Relaxed structures: Ti3VTe6

In Ti3VTe6, every V atom was replaced by Al, Fe or Sb. Each began in the structure of Ti3VTe6, and the atoms and the lattice relaxed within its symmetry.

Ti3VTe6 (R-3), spin-polarized, relaxed in HISS:
{"group": "R-3", "cell": {"a": 6.901, "c": 19.979}, "sites": [["Te", "18f", 0.0013, 0.6538, 0.9189], ["Ti", "3a", 0, 0, 0], ["Ti", "6c", 0, 0, 0.3347], ["V", "3b", 0, 0, 0.5]]}

Ti3AlTe6 (R-3), relaxed in PBEsol:
{"group": "R-3", "cell": {"a": 6.638, "c": 19.0}, "sites": [["Al", "3b", 0, 0, 0.5], ["Te", "18f", 0.0042, 0.353, 0.4213], ["Ti", "3a", 0, 0, 0], ["Ti", "6c", 0, 0, 0.3393]]}

Ti3FeTe6 (R-3), relaxed in PBEsol:
{"group": "R-3", "cell": {"a": 6.425, "c": 18.519}, "sites": [["Fe", "3b", 0, 0, 0.5], ["Te", "18f", 0.001, 0.3388, 0.4258], ["Ti", "3a", 0, 0, 0], ["Ti", "6c", 0, 0, 0.3345]]}

Ti3FeTe6 (R-3), relaxed in HISS:
{"group": "R-3", "cell": {"a": 6.55, "c": 19.192}, "sites": [["Fe", "3b", 0, 0, 0.5], ["Te", "18f", 0.0003, 0.6657, 0.2458], ["Ti", "3a", 0, 0, 0], ["Ti", "6c", 0, 0, 0.3322]]}

Ti3SbTe6 (R-3), unstable to distortion according to a learned potential, relaxed in PBEsol:
{"group": "R-3", "cell": {"a": 6.537, "c": 22.623}, "sites": [["Sb", "3b", 0, 0, 0.5], ["Te", "18f", 0.0009, 0.658, 0.4083], ["Ti", "3a", 0, 0, 0], ["Ti", "6c", 0, 0, 0.3348]]}

Ti3SbTe6 (R-3), held on the lattice of Ti3VTe6, relaxed in r2SCAN (doubtful):
{"group": "R-3", "cell": {"a": 6.76, "c": 19.554}, "sites": [["Sb", "3b", 0, 0, 0.5], ["Te", "18f", 0.0105, 0.6349, 0.4149], ["Ti", "3a", 0, 0, 0], ["Ti", "6c", 0, 0, 0.346]]}

Ti3SbTe6 (R-3), held on the lattice of Ti3VTe6, relaxed in PBEsol:
{"group": "R-3", "cell": {"a": 6.574, "c": 18.742}, "sites": [["Sb", "3b", 0, 0, 0.5], ["Te", "18f", 0.0134, 0.6259, 0.4182], ["Ti", "3a", 0, 0, 0], ["Ti", "6c", 0, 0, 0.3491]]}
